Relaxed structures: Pnma Ni3B(011) on P63/mmc Ru(10-10)

2 cells of Ni3B(011) on 7 of Ru(10-10), with [100] along [1-21-3]; the film is strained by +1.8% and −1.8% in the plane and +0.3% along its normal. The learned potential PET-MAD placed the film on the substrate, for up to three pairs of terminations. DFT then relaxed up to 6 Å on each side of the interface, with the rest of the substrate held and the rest of the film rigid, and the same atoms of each slab alone.

The interface (32 B, 96 Ni and 70 Ru atoms), relaxed in r2SCAN+rVV10:
198
Lattice="2.6992 4.2669 0 -13.4958 8.5338 0 0 0 38.4" pbc="T T F"
Ru -2.698 3.196 6.864
Ru 0.001 3.196 6.864
Ru -10.796 7.463 6.864
Ru -8.096 7.463 6.864
Ru -5.397 7.463 6.864
Ru -2.698 7.463 6.864
Ru -10.796 11.73 6.864
Ru -1.348 1.063 7.525
Ru -6.746 5.33 7.525
Ru -4.047 5.33 7.525
Ru -1.348 5.33 7.525
Ru -12.144 9.597 7.525
Ru -9.445 9.597 7.525
Ru -6.746 9.597 7.525
Ru -4.05 3.199 9.049
Ru -1.35 3.199 9.049
Ru 1.349 3.199 9.049
Ru -9.448 7.466 9.049
Ru -6.749 7.466 9.049
Ru -4.05 7.466 9.049
Ru -9.448 11.732 9.049
Ru 0 1.065 9.819
Ru -8.098 5.332 9.819
Ru -5.399 5.332 9.819
Ru -2.699 5.332 9.819
Ru 0 5.332 9.819
Ru -10.797 9.598 9.819
Ru -8.098 9.598 9.819
Ru -2.7 3.2 11.403
Ru -0.001 3.2 11.403
Ru -10.797 7.466 11.403
Ru -8.098 7.466 11.403
Ru -5.399 7.466 11.403
Ru -2.7 7.466 11.403
Ru -10.797 11.733 11.403
Ru -1.357 1.061 12.164
Ru -6.75 5.342 12.163
Ru -4.055 5.335 12.171
Ru -1.348 5.336 12.158
Ru -12.145 9.599 12.179
Ru -9.444 9.602 12.167
Ru -6.749 9.602 12.181
Ru -4.061 3.207 13.739
Ru -1.358 3.198 13.723
Ru -9.44 7.472 13.737
Ru -4.051 7.48 13.727
Ru 1.341 3.198 13.759
Ru -6.731 7.477 13.756
Ru -9.453 11.725 13.755
Ru -0.02 1.062 14.494
Ru -5.407 5.346 14.508
Ru -2.687 5.341 14.483
Ru -0.016 5.342 14.505
Ru -8.074 5.351 14.52
Ru -10.795 9.596 14.521
Ru -8.103 9.598 14.514
Ru -2.708 3.197 16.029
Ru -0.037 3.202 15.98
Ru -10.782 7.468 15.959
Ru -8.073 7.5 16.047
Ru -5.377 7.491 16.028
Ru -2.728 7.481 16.031
Ru -10.826 11.701 16.081
Ru -4.005 5.297 16.701
Ru -12.212 9.531 16.711
Ru -1.347 1.056 16.801
Ru -1.396 5.351 16.842
Ru -6.725 9.649 16.781
Ru -6.749 5.407 16.913
Ru -9.436 9.589 16.96
Ni -4.248 3.345 18.249
Ni 0.492 3.508 18.327
Ni -11.085 7.719 18.297
Ni -6.397 7.675 18.284
Ni -1.844 2.973 18.471
B -2.842 6.134 18.527
Ni -8.737 7.208 18.499
B -5.536 9.455 18.664
Ni -11.466 10.237 18.741
Ni -4.913 5.84 18.755
B -1.506 1.035 18.947
Ni -3.891 8.049 18.936
B -9.56 10.559 18.89
Ni -10.634 12.528 18.889
Ni -7.672 9.643 19.125
Ni -0.844 5.383 19.211
Ni -3.084 4.64 19.882
Ni -6.958 6.045 19.934
Ni -9.828 8.891 19.943
Ni -0.075 1.875 19.981
B -0.981 3.675 20.216
B -5.138 4.599 20.249
B -7.767 7.917 20.181
B -11.88 8.962 20.229
Ni -2.2 6.936 20.513
Ni -5.864 8.502 20.518
Ni 0.928 4.243 20.608
Ni -8.918 11.289 20.598
Ni -2.381 2.426 20.919
Ni -9.158 6.674 20.934
Ni -4.588 6.427 21.025
Ni -11.277 10.724 21.055
Ni -6.387 4.589 21.802
Ni -1.512 4.839 21.773
Ni -13.103 8.877 21.824
Ni -8.234 9.109 21.767
Ni -3.937 4.285 22.146
Ni -6.948 7.02 22.147
Ni -0.2 2.776 22.183
Ni -10.657 8.585 22.176
B -3.646 2.343 22.47
B 1.67 3.382 22.524
B -10.399 6.622 22.492
B -5.087 7.633 22.506
Ni 0.789 5.157 22.835
Ni -2.939 6.671 22.828
Ni -5.955 9.408 22.815
Ni -9.679 10.948 22.866
Ni -2.163 3.199 23.52
Ni -5.165 5.913 23.518
Ni -8.911 7.466 23.52
Ni -11.913 10.18 23.518
B -0.417 1.706 23.864
B -3.07 4.984 23.868
B -7.165 5.973 23.864
B -9.818 9.251 23.868
Ni -1.186 5.571 24.195
Ni -4.194 8.284 24.195
Ni -7.934 9.838 24.195
Ni -10.942 12.551 24.195
Ni 0.147 3.482 24.562
Ni -4.443 3.718 24.564
Ni -6.601 7.749 24.562
Ni -11.191 7.985 24.564
Ni -1.685 1.65 25.41
Ni -8.433 5.917 25.41
Ni -3.574 6.153 25.413
Ni -10.322 10.42 25.413
Ni 0.767 1.351 25.782
Ni -2.242 4.063 25.78
Ni -5.981 5.619 25.782
Ni -8.99 8.329 25.78
B -5.709 3.662 26.11
B -0.359 4.652 26.108
B -12.457 7.929 26.11
B -7.106 8.918 26.108
Ni 1.738 3.723 26.458
Ni -1.265 6.438 26.455
Ni -5.01 7.99 26.458
Ni -8.013 10.705 26.455
Ni -0.479 2.954 27.127
Ni -4.225 4.501 27.127
Ni -7.227 7.221 27.127
Ni -10.973 8.768 27.127
B -2.469 3.002 27.485
B -5.12 6.278 27.485
B -9.217 7.269 27.485
B -11.868 10.545 27.485
Ni 0.483 5.304 27.812
Ni -3.236 6.89 27.812
Ni -6.265 9.571 27.812
Ni -9.984 11.157 27.812
Ni 0.226 0.775 28.18
Ni -1.951 4.798 28.179
Ni -6.522 5.042 28.18
Ni -8.699 9.065 28.179
Ni -3.747 2.942 29
Ni 1.134 3.192 29.001
Ni -10.495 7.209 29
Ni -5.614 7.459 29.001
Ni -1.283 2.655 29.352
Ni -4.299 5.356 29.351
Ni -8.031 6.922 29.352
Ni -11.047 9.623 29.351
B -1.008 0.705 29.798
B -7.756 4.972 29.798
B -2.419 5.942 29.797
B -9.166 10.209 29.797
Ni -0.39 4.99 30.041
Ni -3.325 7.815 30.04
Ni -7.138 9.257 30.041
Ni -10.073 12.082 30.04
Ni 0.518 1.554 30.852
Ni -2.532 4.201 30.851
Ni -6.23 5.821 30.852
Ni -9.28 8.468 30.851
B -0.534 3.35 31.098
B -4.605 4.38 31.097
B -7.282 7.617 31.098
B -11.353 8.647 31.097
Ni 1.364 3.817 31.37
Ni -1.514 6.732 31.37
Ni -5.384 8.084 31.37
Ni -8.262 10.999 31.37
Ni -1.783 1.954 31.561
Ni -3.879 6.108 31.559
Ni -8.531 6.221 31.561
Ni -10.627 10.375 31.559

The strained slab of Pnma Ni3B(011) alone (32 B and 96 Ni atoms), relaxed in r2SCAN+rVV10:
128
Lattice="2.6992 4.2669 0 -13.4958 8.5338 0 0 0 26.88" pbc="T T F"
Ni -4.393 3.47 6.855
Ni 0.396 3.574 6.855
Ni -11.141 7.737 6.855
Ni -6.352 7.841 6.855
Ni -1.972 2.958 7.045
Ni -4.852 5.874 7.045
Ni -8.721 7.225 7.045
Ni -11.599 10.141 7.045
B -1.576 1.043 7.326
B -8.324 5.31 7.326
B -2.951 6.338 7.327
B -9.699 10.604 7.327
Ni -0.948 5.491 7.577
Ni -4.002 8.13 7.576
Ni -7.696 9.758 7.577
Ni -10.75 12.397 7.576
Ni -0.145 1.867 8.38
Ni -3.082 4.691 8.38
Ni -6.893 6.134 8.38
Ni -9.83 8.958 8.38
B -1.043 3.731 8.6
B -5.152 4.703 8.6
B -7.79 7.998 8.6
B -11.9 8.97 8.6
Ni 0.836 4.311 9.067
Ni -2.171 7.025 9.067
Ni -5.912 8.577 9.067
Ni -8.919 11.292 9.067
Ni -2.403 2.453 9.418
Ni -4.579 6.48 9.418
Ni -9.151 6.72 9.419
Ni -11.327 10.747 9.418
Ni -6.373 4.626 10.233
Ni -1.497 4.867 10.233
Ni -13.121 8.893 10.233
Ni -8.245 9.134 10.233
Ni -0.208 2.777 10.618
Ni -3.93 4.357 10.619
Ni -6.956 7.044 10.618
Ni -10.678 8.624 10.619
B -3.676 2.395 10.947
B 1.674 3.387 10.947
B -10.424 6.662 10.947
B -5.074 7.654 10.947
Ni 0.783 5.168 11.293
Ni -2.967 6.705 11.293
Ni -5.964 9.435 11.293
Ni -9.715 10.972 11.293
Ni -2.181 3.228 11.972
Ni -5.183 5.943 11.97
Ni -8.929 7.495 11.972
Ni -11.931 10.21 11.97
B -0.435 1.736 12.316
B -3.088 5.013 12.32
B -7.182 6.002 12.316
B -9.836 9.28 12.32
Ni 2.536 4.046 12.646
Ni -1.204 5.6 12.647
Ni -4.212 8.313 12.646
Ni -7.952 9.867 12.647
Ni 0.129 3.511 13.014
Ni -4.46 3.747 13.015
Ni -6.619 7.778 13.014
Ni -11.208 8.014 13.015
Ni -1.702 1.679 13.862
Ni -8.45 5.946 13.862
Ni -3.592 6.182 13.865
Ni -10.34 10.449 13.865
Ni 0.749 1.381 14.234
Ni -2.259 4.092 14.232
Ni -5.999 5.648 14.234
Ni -9.007 8.359 14.232
B -5.726 3.691 14.562
B -0.376 4.681 14.56
B -12.474 7.958 14.562
B -7.124 8.948 14.56
Ni 1.72 3.752 14.91
Ni -1.283 6.467 14.907
Ni -5.028 8.019 14.91
Ni -8.03 10.734 14.907
Ni -0.497 2.983 15.578
Ni -4.242 4.53 15.579
Ni -7.245 7.25 15.578
Ni -10.99 8.797 15.579
B -2.486 3.031 15.937
B -5.138 6.307 15.937
B -9.234 7.298 15.937
B -11.886 10.574 15.937
Ni 0.466 5.333 16.264
Ni -3.253 6.919 16.264
Ni -6.282 9.601 16.264
Ni -10.001 11.186 16.264
Ni 0.209 0.804 16.632
Ni -1.969 4.827 16.631
Ni -6.539 5.071 16.632
Ni -8.717 9.094 16.631
Ni -3.765 2.971 17.452
Ni 1.117 3.221 17.453
Ni -10.513 7.238 17.452
Ni -5.631 7.488 17.453
Ni -1.301 2.685 17.804
Ni -4.317 5.386 17.803
Ni -8.049 6.952 17.804
Ni -11.065 9.652 17.803
B -2.436 5.971 18.249
B -9.184 10.238 18.249
B -1.025 0.734 18.25
B -7.773 5.001 18.25
Ni -0.408 5.019 18.492
Ni -3.343 7.845 18.492
Ni -7.156 9.286 18.492
Ni -10.091 12.111 18.492
Ni 0.501 1.583 19.303
Ni -2.549 4.23 19.303
Ni -6.247 5.85 19.303
Ni -9.297 8.497 19.303
B -4.623 4.41 19.549
B -11.371 8.677 19.549
B -0.552 3.38 19.55
B -7.3 7.647 19.55
Ni 1.347 3.847 19.822
Ni -1.532 6.762 19.822
Ni -5.401 8.114 19.822
Ni -8.28 11.029 19.822
Ni -1.8 1.984 20.013
Ni -3.896 6.137 20.011
Ni -8.549 6.251 20.013
Ni -10.644 10.404 20.011

The interface (32 B, 96 Ni and 70 Ru atoms), relaxed in r2SCAN+rVV10:
198
Lattice="2.6992 4.2669 0 -13.4958 8.5338 0 0 0 38.4" pbc="T T F"
Ru -2.698 3.196 6.648
Ru 0.001 3.196 6.648
Ru -10.796 7.463 6.648
Ru -8.096 7.463 6.648
Ru -5.397 7.463 6.648
Ru -2.698 7.463 6.648
Ru -10.796 11.73 6.648
Ru -1.348 1.063 7.309
Ru -6.746 5.33 7.309
Ru -4.047 5.33 7.309
Ru -1.348 5.33 7.309
Ru -12.144 9.597 7.309
Ru -9.445 9.597 7.309
Ru -6.746 9.597 7.309
Ru -4.05 3.199 8.833
Ru -1.35 3.199 8.833
Ru 1.349 3.199 8.833
Ru -9.448 7.466 8.833
Ru -6.749 7.466 8.833
Ru -4.05 7.466 8.833
Ru -9.448 11.732 8.833
Ru 0 1.065 9.603
Ru -8.098 5.332 9.603
Ru -5.399 5.332 9.603
Ru -2.699 5.332 9.603
Ru 0 5.332 9.603
Ru -10.797 9.598 9.603
Ru -8.098 9.598 9.603
Ru -2.7 3.2 11.187
Ru -0.001 3.2 11.187
Ru -10.797 7.466 11.187
Ru -8.098 7.466 11.187
Ru -5.399 7.466 11.187
Ru -2.7 7.466 11.187
Ru -10.797 11.733 11.187
Ru -1.343 1.059 11.949
Ru -4.043 5.338 11.943
Ru -1.355 5.332 11.944
Ru -12.144 9.595 11.945
Ru -6.749 9.607 11.944
Ru -6.753 5.34 11.96
Ru -9.447 9.599 11.969
Ru -4.027 3.202 13.517
Ru -1.367 3.191 13.524
Ru 1.336 3.18 13.515
Ru -9.447 7.471 13.536
Ru -6.734 7.493 13.516
Ru -4.029 7.475 13.521
Ru -9.447 11.728 13.532
Ru 0.008 1.03 14.279
Ru -5.354 5.343 14.273
Ru -2.684 5.348 14.322
Ru -0.02 5.32 14.255
Ru -8.093 5.365 14.291
Ru -10.819 9.591 14.319
Ru -8.078 9.627 14.308
Ru -5.42 7.531 15.727
Ru 0.04 3.135 15.777
Ru -2.711 3.191 15.824
Ru -10.764 7.459 15.839
Ru -8.109 7.515 15.796
Ru -10.84 11.698 15.836
Ru -2.63 7.488 15.871
Ru -1.396 1.017 16.474
Ru -6.687 5.313 16.494
Ru -1.263 5.226 16.58
Ru -4.084 5.525 16.623
Ru -9.46 9.679 16.553
Ru -12.169 9.473 16.749
Ru -6.752 9.623 16.811
B -7.874 6.634 17.73
B -3.753 7.657 17.816
B -2.275 2.288 17.941
Ni 1.144 3.142 17.984
Ni -9.368 7.856 18.018
B -10.401 12.089 17.979
Ni -2.903 4.158 18.142
Ni -5.77 7.146 18.085
Ni -1.85 6.778 18.322
Ni -8.653 11.168 18.393
Ni -0.613 1.077 18.689
Ni -7.412 5.066 18.798
Ni -10.709 10.132 18.957
Ni -0.922 3.394 19.203
Ni -3.947 6.066 19.243
B -8.69 9.373 19.319
Ni -7.609 7.618 19.423
B 0.89 1.914 19.635
B -1.901 5.14 19.578
Ni -6.826 10.024 19.725
Ni -0.035 5.798 19.774
B -5.897 6.024 19.768
Ni -5.588 4.059 19.852
Ni -12.422 8.442 19.853
Ni 1.357 3.687 20.34
Ni -9.981 8.164 20.306
Ni -3.211 3.867 20.423
Ni -5.432 7.855 20.443
Ni -9.092 10.565 20.974
Ni -0.486 1.819 21.113
Ni -2.353 6.278 21.147
Ni -7.273 6.065 21.202
Ni -11.49 10.045 21.437
Ni -0.997 4.228 21.489
Ni -4.781 5.721 21.515
Ni -7.791 8.546 21.549
B -11.265 8.069 21.815
B -4.525 3.795 21.863
B 0.857 4.816 21.861
B -5.94 9.084 21.89
Ni -9.519 6.598 22.121
Ni -2.74 2.3 22.175
Ni -3.794 8.12 22.179
Ni -10.527 12.39 22.16
Ni -9.772 8.928 22.838
Ni 0.748 3.086 22.854
Ni -3.001 4.637 22.869
Ni -6.01 7.355 22.883
B -1.258 3.149 23.2
B -3.912 6.427 23.204
B -8.006 7.416 23.2
B -10.659 10.694 23.204
Ni -0.987 1.193 23.53
Ni -7.735 5.46 23.53
Ni -2.028 7.014 23.531
Ni -8.775 11.281 23.531
Ni -0.694 4.925 23.898
Ni -5.284 5.161 23.899
Ni -7.442 9.192 23.898
Ni -12.032 9.428 23.899
Ni -2.526 3.093 24.745
Ni -9.274 7.36 24.745
Ni -4.416 7.596 24.748
Ni -11.164 11.863 24.748
Ni -0.075 2.795 25.118
Ni -3.083 5.505 25.116
Ni -6.822 7.061 25.118
Ni -9.831 9.772 25.116
B 0.198 0.838 25.445
B -6.55 5.105 25.445
B -1.2 6.095 25.444
B -7.948 10.361 25.444
Ni -4.805 3.614 25.79
Ni 0.896 5.166 25.793
Ni -11.553 7.881 25.79
Ni -5.852 9.433 25.793
Ni -1.314 4.389 26.473
Ni -5.06 5.941 26.475
Ni -8.062 8.656 26.473
Ni -11.808 10.208 26.475
B 0.786 3.456 26.823
B -3.31 4.444 26.823
B -5.962 7.723 26.823
B -10.058 8.711 26.823
Ni -3.052 2.483 27.145
Ni -9.8 6.75 27.145
Ni -4.079 8.326 27.146
Ni -10.827 12.593 27.146
Ni -0.602 2.207 27.515
Ni -2.777 6.233 27.513
Ni -7.349 6.473 27.515
Ni -9.525 10.5 27.513
Ni -4.587 4.399 28.352
Ni 0.28 4.627 28.353
Ni -11.335 8.666 28.352
Ni -6.468 8.894 28.353
Ni -2.13 4.094 28.707
Ni -5.139 6.806 28.709
Ni -8.878 8.361 28.707
Ni -11.887 11.072 28.709
B -1.849 2.141 29.099
B -8.597 6.408 29.099
B -3.254 7.387 29.097
B -10.002 11.654 29.097
Ni -0.126 0.683 29.367
Ni -6.873 4.95 29.367
Ni -1.197 6.456 29.366
Ni -7.945 10.723 29.366
Ni -0.352 3.002 30.185
Ni -3.39 5.667 30.184
Ni -7.1 7.269 30.185
Ni -10.138 9.934 30.184
B -1.323 4.745 30.422
B -5.381 5.797 30.425
B -8.071 9.011 30.422
B -12.129 10.064 30.425
Ni -5.083 3.841 30.753
Ni 0.571 5.312 30.754
Ni -11.831 8.108 30.753
Ni -6.177 9.579 30.754
Ni 1.991 3.296 30.993
Ni -2.652 3.424 30.992
Ni -4.757 7.563 30.993
Ni -9.4 7.691 30.992
Ni 0.059 1.199 31.759
Ni -6.689 5.466 31.759
Ni -1.585 6.064 31.758
Ni -8.333 10.332 31.758

The strained slab of Pnma Ni3B(011) alone (32 B and 96 Ni atoms), relaxed in r2SCAN+rVV10:
128
Lattice="2.6992 4.2669 0 -13.4958 8.5338 0 0 0 26.88" pbc="T T F"
Ni 1.055 2.934 6.538
Ni -2.699 4.473 6.538
Ni -5.695 7.201 6.539
Ni -9.447 8.739 6.538
B -2.436 2.635 6.969
B -9.184 6.902 6.969
B -3.918 7.747 6.967
B -10.663 12.014 6.966
Ni -0.666 1.028 7.109
Ni -7.415 5.295 7.11
Ni -1.718 6.842 7.111
Ni -8.467 11.11 7.111
Ni -0.887 3.352 7.835
Ni -3.91 6.043 7.838
Ni -7.636 7.619 7.836
Ni -10.659 10.309 7.837
B 0.786 1.886 8.164
B -1.865 5.16 8.164
B -5.963 6.152 8.164
B -8.614 9.428 8.164
Ni -5.594 4.21 8.408
Ni 0.048 5.659 8.404
Ni -12.342 8.477 8.408
Ni -6.701 9.926 8.405
Ni 1.419 3.653 8.854
Ni -3.192 3.83 8.853
Ni -5.329 7.92 8.854
Ni -9.94 8.097 8.853
Ni -0.459 1.829 9.72
Ni -7.208 6.096 9.72
Ni -2.351 6.309 9.72
Ni -9.098 10.576 9.72
Ni -1.012 4.246 10.078
Ni -4.768 5.771 10.08
Ni -7.76 8.513 10.078
Ni -11.516 10.038 10.08
B -4.469 3.818 10.393
B 0.881 4.812 10.392
B -11.217 8.085 10.393
B -5.867 9.079 10.392
Ni -2.727 2.323 10.723
Ni -9.475 6.59 10.723
Ni -3.766 8.146 10.724
Ni -10.514 12.412 10.724
Ni 0.759 3.118 11.427
Ni -2.993 4.655 11.43
Ni -5.989 7.385 11.427
Ni -9.741 8.922 11.43
B -1.241 3.167 11.767
B -3.895 6.445 11.771
B -7.989 7.434 11.767
B -10.643 10.712 11.771
Ni -0.97 1.211 12.097
Ni -7.718 5.478 12.097
Ni -2.011 7.032 12.098
Ni -8.759 11.299 12.098
Ni -0.678 4.943 12.465
Ni -5.267 5.179 12.466
Ni -7.426 9.21 12.465
Ni -12.015 9.446 12.466
Ni -2.509 3.111 13.312
Ni -9.257 7.378 13.312
Ni -4.399 7.614 13.316
Ni -11.147 11.881 13.316
Ni -0.058 2.812 13.685
Ni -3.066 5.523 13.683
Ni -6.806 7.079 13.685
Ni -9.814 9.79 13.683
B 0.215 0.856 14.013
B -6.533 5.123 14.013
B -1.183 6.112 14.011
B -7.931 10.379 14.011
Ni -4.789 3.632 14.358
Ni 0.913 5.184 14.361
Ni -11.537 7.899 14.358
Ni -5.835 9.451 14.361
Ni -1.297 4.407 15.04
Ni -5.043 5.959 15.042
Ni -8.045 8.674 15.04
Ni -11.791 10.226 15.042
B 0.803 3.474 15.39
B -3.294 4.462 15.39
B -5.945 7.741 15.39
B -10.041 8.729 15.39
Ni -3.036 2.502 15.713
Ni -9.783 6.768 15.713
Ni -4.062 8.344 15.714
Ni -10.81 12.611 15.714
Ni -0.585 2.224 16.083
Ni -2.76 6.251 16.081
Ni -7.333 6.492 16.083
Ni -9.508 10.518 16.081
Ni -4.57 4.417 16.919
Ni 0.297 4.645 16.921
Ni -11.318 8.684 16.919
Ni -6.451 8.912 16.921
Ni -2.113 4.112 17.274
Ni -5.122 6.824 17.276
Ni -8.861 8.379 17.274
Ni -11.87 11.09 17.276
B -1.832 2.159 17.667
B -8.58 6.426 17.667
B -3.237 7.405 17.665
B -9.985 11.672 17.665
Ni -0.109 0.701 17.935
Ni -6.857 4.968 17.935
Ni -1.18 6.474 17.934
Ni -7.928 10.741 17.934
Ni -0.335 3.02 18.752
Ni -3.373 5.685 18.752
Ni -7.083 7.287 18.752
Ni -10.121 9.951 18.752
B -1.306 4.763 18.989
B -5.364 5.815 18.992
B -8.054 9.029 18.989
B -12.112 10.082 18.992
Ni -5.066 3.859 19.32
Ni 0.588 5.33 19.321
Ni -11.814 8.126 19.32
Ni -6.16 9.597 19.321
Ni 2.008 3.314 19.56
Ni -2.635 3.442 19.56
Ni -4.74 7.581 19.56
Ni -9.383 7.709 19.56
Ni 0.076 1.217 20.326
Ni -6.672 5.484 20.326
Ni -1.568 6.082 20.326
Ni -8.316 10.35 20.326

The interface (32 B, 96 Ni and 70 Ru atoms), relaxed in r2SCAN+rVV10:
198
Lattice="2.6992 4.2669 0 -13.4958 8.5338 0 0 0 40.32" pbc="T T F"
Ru -2.698 3.196 7.33
Ru 0.001 3.196 7.33
Ru -10.796 7.463 7.33
Ru -8.096 7.463 7.33
Ru -5.397 7.463 7.33
Ru -2.698 7.463 7.33
Ru -10.796 11.73 7.33
Ru -1.348 1.063 7.992
Ru -6.746 5.33 7.992
Ru -4.047 5.33 7.992
Ru -1.348 5.33 7.992
Ru -12.144 9.597 7.992
Ru -9.445 9.597 7.992
Ru -6.746 9.597 7.992
Ru -4.05 3.199 9.515
Ru -1.35 3.199 9.515
Ru 1.349 3.199 9.515
Ru -9.448 7.466 9.515
Ru -6.749 7.466 9.515
Ru -4.05 7.466 9.515
Ru -9.448 11.732 9.515
Ru 0 1.065 10.285
Ru -8.098 5.332 10.285
Ru -5.399 5.332 10.285
Ru -2.699 5.332 10.285
Ru 0 5.332 10.285
Ru -10.797 9.598 10.285
Ru -8.098 9.598 10.285
Ru -2.7 3.2 11.869
Ru -0.001 3.2 11.869
Ru -10.797 7.466 11.869
Ru -8.098 7.466 11.869
Ru -5.399 7.466 11.869
Ru -2.7 7.466 11.869
Ru -10.797 11.733 11.869
Ru -1.351 1.057 12.621
Ru -6.744 5.337 12.641
Ru -4.051 5.339 12.622
Ru -1.357 5.333 12.617
Ru -12.139 9.595 12.636
Ru -9.45 9.595 12.643
Ru -6.753 9.603 12.651
Ru -4.059 3.206 14.19
Ru -1.375 3.191 14.174
Ru 1.337 3.192 14.2
Ru -9.455 7.469 14.238
Ru -6.729 7.468 14.221
Ru -4.035 7.472 14.214
Ru -9.448 11.723 14.222
Ru -0.003 1.054 14.944
Ru -2.712 5.335 14.933
Ru -0.039 5.335 14.929
Ru -8.073 5.336 14.976
Ru -5.368 5.34 14.972
Ru -10.806 9.593 15.002
Ru -8.112 9.598 15.004
Ru -0.035 3.203 16.421
Ru -2.689 3.22 16.454
Ru -2.705 7.441 16.494
Ru -8.087 7.461 16.503
Ru -5.36 7.455 16.535
Ru -10.81 11.733 16.499
Ru -10.8 7.473 16.585
Ru -1.404 1.067 17.157
Ru -6.661 5.361 17.221
Ru -1.373 5.372 17.245
Ru -6.754 9.55 17.224
Ru -12.188 9.625 17.302
Ru -4.012 5.251 17.396
Ru -9.469 9.614 17.398
Ni 1.119 3.266 18.529
Ni -9.205 7.372 18.74
B -10.842 8.452 18.733
Ni -6.633 7.434 18.768
Ni -2.139 3.499 18.926
Ni -3.258 7.856 18.98
Ni -9.942 11.902 18.956
Ni -7.957 5.343 19.149
Ni -0.41 1.529 19.244
B -4.028 4.161 19.307
Ni -0.117 5.211 19.267
Ni -7.827 9.402 19.426
Ni -4.938 5.914 19.642
Ni -11.454 10.006 19.826
B -0.321 3.41 19.932
Ni -1.398 6.832 20.443
Ni -10.806 7.215 20.506
B -8.289 7.742 20.476
B -9.043 6.059 20.626
Ni 1.617 3.949 20.666
Ni -5.146 8.072 20.702
B -3.46 6.807 20.772
B -1.844 1.619 20.864
B -10.093 11.128 20.851
Ni -3.062 4.854 20.974
Ni -6.944 6.385 21.127
Ni -9.651 9.185 21.183
Ni -0.019 2.206 21.414
Ni -5.522 4.325 21.491
Ni -0.635 4.623 21.582
Ni -12.333 8.65 21.634
Ni -7.269 8.914 21.719
Ni -2.451 2.745 22.366
Ni -9.111 7.039 22.381
Ni -4.586 6.692 22.456
Ni -11.307 10.991 22.455
Ni -2.163 6.435 22.747
Ni 1.573 4.922 22.838
Ni -5.118 9.156 22.837
Ni -8.86 10.79 22.77
B -1.882 4.502 23.134
B -5.943 5.457 23.106
B 0.753 1.25 23.206
B -8.66 8.849 23.182
Ni -3.871 4.523 23.392
Ni -10.618 8.808 23.439
Ni -0.141 3.046 23.544
Ni -6.847 7.244 23.465
Ni -0.38 5.337 24.158
Ni -3.382 8.052 24.156
Ni -7.128 9.604 24.158
Ni -10.13 12.318 24.156
B -3.987 2.855 24.507
B 1.366 3.844 24.502
B -10.735 7.122 24.507
B -5.382 8.111 24.502
Ni -2.103 3.442 24.833
Ni -5.111 6.155 24.833
Ni -8.851 7.709 24.833
Ni -11.858 10.422 24.833
Ni -0.769 1.353 25.201
Ni -7.517 5.62 25.201
Ni -2.66 5.856 25.202
Ni -9.408 10.123 25.202
Ni 0.098 3.788 26.048
Ni -6.65 8.055 26.048
Ni -4.491 4.024 26.051
Ni -11.239 8.291 26.051
Ni -0.459 6.201 26.419
Ni -4.198 7.757 26.42
Ni -7.207 10.468 26.419
Ni -10.946 12.023 26.42
B -1.275 2.523 26.746
B -3.926 5.8 26.748
B -8.023 6.79 26.746
B -10.674 10.067 26.748
Ni 0.821 1.594 27.096
Ni -2.181 4.309 27.093
Ni -5.926 5.861 27.096
Ni -8.929 8.576 27.093
Ni 1.295 5.088 27.773
Ni -2.437 6.644 27.769
Ni -5.453 9.355 27.773
Ni -9.184 10.911 27.769
B -6.045 4.161 28.133
B -0.698 5.153 28.13
B -12.793 8.428 28.133
B -7.446 9.42 28.13
Ni -0.419 3.188 28.434
Ni -7.167 7.455 28.434
Ni -4.154 4.75 28.451
Ni -10.901 9.017 28.451
Ni -2.83 2.663 28.823
Ni -9.578 6.93 28.823
Ni -4.726 7.167 28.794
Ni -11.474 11.434 28.794
Ni 0.156 1.063 29.665
Ni -1.97 5.116 29.663
Ni -6.591 5.33 29.665
Ni -8.718 9.383 29.663
Ni -2.541 7.516 30.005
Ni -9.289 11.783 30.005
Ni 0.454 4.751 30.055
Ni -6.294 9.018 30.055
B 0.797 2.82 30.366
B -3.343 3.819 30.384
B -5.951 7.087 30.366
B -10.091 8.086 30.384
Ni -1.218 2.989 30.712
Ni -4.254 5.684 30.656
Ni -7.966 7.256 30.712
Ni -11.002 9.95 30.656
Ni -0.667 6.366 31.419
Ni -7.415 10.633 31.419
Ni 2.182 3.749 31.516
Ni -4.566 8.017 31.516
B -1.344 1.277 31.563
B -8.092 5.544 31.563
B -2.681 6.44 31.682
B -9.429 10.706 31.682
Ni 0.507 1.733 32.013
Ni -2.505 4.514 32.019
Ni -6.241 6 32.013
Ni -9.253 8.781 32.019
Ni -4.865 3.971 32.261
Ni -11.613 8.238 32.261
Ni -4.018 6.183 33.015
Ni -10.766 10.45 33.015
